Relaxed structures: Zn0.4375Cd0.5625Se/Cd0.3125Mg0.6875S on Zn0.625Cd0.375Se(001)

Each layer is strained to the substrate's lattice, and an alloy is one quasirandom cell.

Bulk Cd0.3125Mg0.6875S, strained in its (001) plane (5 Cd, 11 Mg and 16 S atoms), relaxed in r2SCAN+rVV10:
32
Lattice="8.235 0 0 0 8.235 0 0 0 11.1003" pbc="T T T"
Cd 0.015 4.139 0.715
Mg 4.114 4.122 0.693
Cd 0.008 8.216 0.694
Cd 4.104 8.2 0.673
S 2.124 4.118 2.149
S 6.118 4.192 2.101
S 6.17 8.177 2.149
S 2.06 8.232 2.189
Mg 2.06 2.063 3.516
Cd 6.164 2.08 3.514
Mg 2.063 6.171 3.525
Mg 6.175 6.175 3.533
S 0.053 2.063 4.921
S 4.053 2.06 4.937
S 4.122 6.178 4.881
S 8.233 6.173 4.872
Mg 4.12 4.126 6.244
Mg 8.231 4.124 6.243
Mg 4.119 8.228 6.244
Mg 8.231 8.229 6.244
S 6.175 4.115 7.599
S 2.057 4.183 7.559
S 2.061 8.178 7.572
S 6.171 8.234 7.609
Cd 2.076 2.069 8.97
Mg 6.172 2.06 8.959
Mg 2.062 6.175 8.97
Mg 6.17 6.172 8.965
S 4.111 6.103 10.327
S 0.002 6.174 10.286
S 4.182 2.107 10.398
S 8.181 2.064 10.353

A superlattice of the two layers (23 Cd, 15 Mg, 24 S, 24 Se and 10 Zn atoms), relaxed in r2SCAN:
96
Lattice="8.235 0 0 0 8.235 0 0 0 34.7202" pbc="T T T"
Zn 0.034 0.018 0.665
Cd 4.07 0.001 0.699
Zn 0.032 4.098 0.716
Cd 4.065 4.11 0.759
Se 6.293 4.119 2.147
Se 6.287 8.234 2.085
Se 1.933 0.088 2.217
Se 1.919 4.018 2.282
Zn 1.981 2.025 3.716
Cd 6.225 2.033 3.739
Cd 6.247 6.203 3.739
Cd 2 6.195 3.754
Se 3.984 2.049 5.124
Se 0.113 1.931 5.295
Se 4.127 6.171 5.284
Se 8.234 6.286 5.449
Cd 4.064 0.047 6.846
Cd 0.032 4.061 6.821
Cd 4.054 4.056 6.836
Zn 0.032 0.036 6.855
Se 6.285 0.123 8.277
Se 1.929 0.001 8.406
Se 6.176 4 8.385
Se 2.026 4.116 8.514
Zn 1.988 2.031 9.809
Zn 6.254 2.031 9.806
Zn 1.981 6.204 9.813
Cd 6.25 6.21 9.807
Se 4.12 2.016 11.026
Se 4 6.2 11.162
Se 0.004 2.049 11.282
Se 0.118 6.187 11.41
Zn 0.036 0.041 12.733
Cd 4.068 0.045 12.74
Zn 0.033 4.08 12.708
Cd 4.064 4.059 12.665
Se 6.277 0.011 14.143
Se 6.264 4.108 14.098
Se 1.954 3.983 14.236
Se 1.947 0.132 14.281
Cd 2.045 6.161 15.707
Cd 6.205 6.162 15.731
Zn 2.028 2.071 15.775
Cd 6.188 2.075 15.765
Se 4.001 2.12 17.241
Se 0.101 2.072 17.277
Se 4.115 6.108 17.32
Se 0.015 6.18 17.357
Cd 4.083 0.016 18.837
Cd 0.037 0.032 18.93
Cd 0.04 4.104 18.942
Mg 4.086 4.096 18.878
S 6.103 4.158 20.266
S 6.155 8.203 20.317
S 2.086 0.01 20.422
S 2.145 4.111 20.374
Mg 2.076 2.072 21.731
Cd 6.165 2.078 21.728
Mg 2.078 6.168 21.717
Mg 6.171 6.169 21.669
S 4.144 6.176 23.041
S 8.223 6.171 23.017
S 0.06 2.066 23.117
S 4.061 2.064 23.146
Mg 4.134 4.148 24.41
Mg 8.23 4.145 24.407
Mg 4.134 8.21 24.405
Mg 8.231 8.211 24.403
S 2.066 4.195 25.704
S 2.071 8.166 25.713
S 6.179 4.123 25.753
S 6.175 8.231 25.761
Cd 2.092 2.067 27.098
Mg 6.161 2.063 27.093
Mg 2.085 6.176 27.118
Mg 6.159 6.173 27.103
S 0.005 6.179 28.379
S 4.19 2.115 28.549
S 8.179 2.06 28.455
S 4.121 6.113 28.474
Cd 0.005 4.146 29.892
Mg 4.124 4.139 29.932
Cd 0.002 8.211 29.888
Cd 4.123 8.206 29.93
S 2.099 4.129 31.326
S 6.144 4.213 31.319
S 2.037 8.224 31.395
S 6.204 8.151 31.392
Mg 2.017 2.078 32.663
Cd 6.223 2.086 32.702
Mg 2.024 6.157 32.709
Mg 6.229 6.158 32.793
S 4.043 2.075 33.982
S 4.095 6.155 33.981
S 0.074 2.076 34.166
S 0.044 6.158 34.178
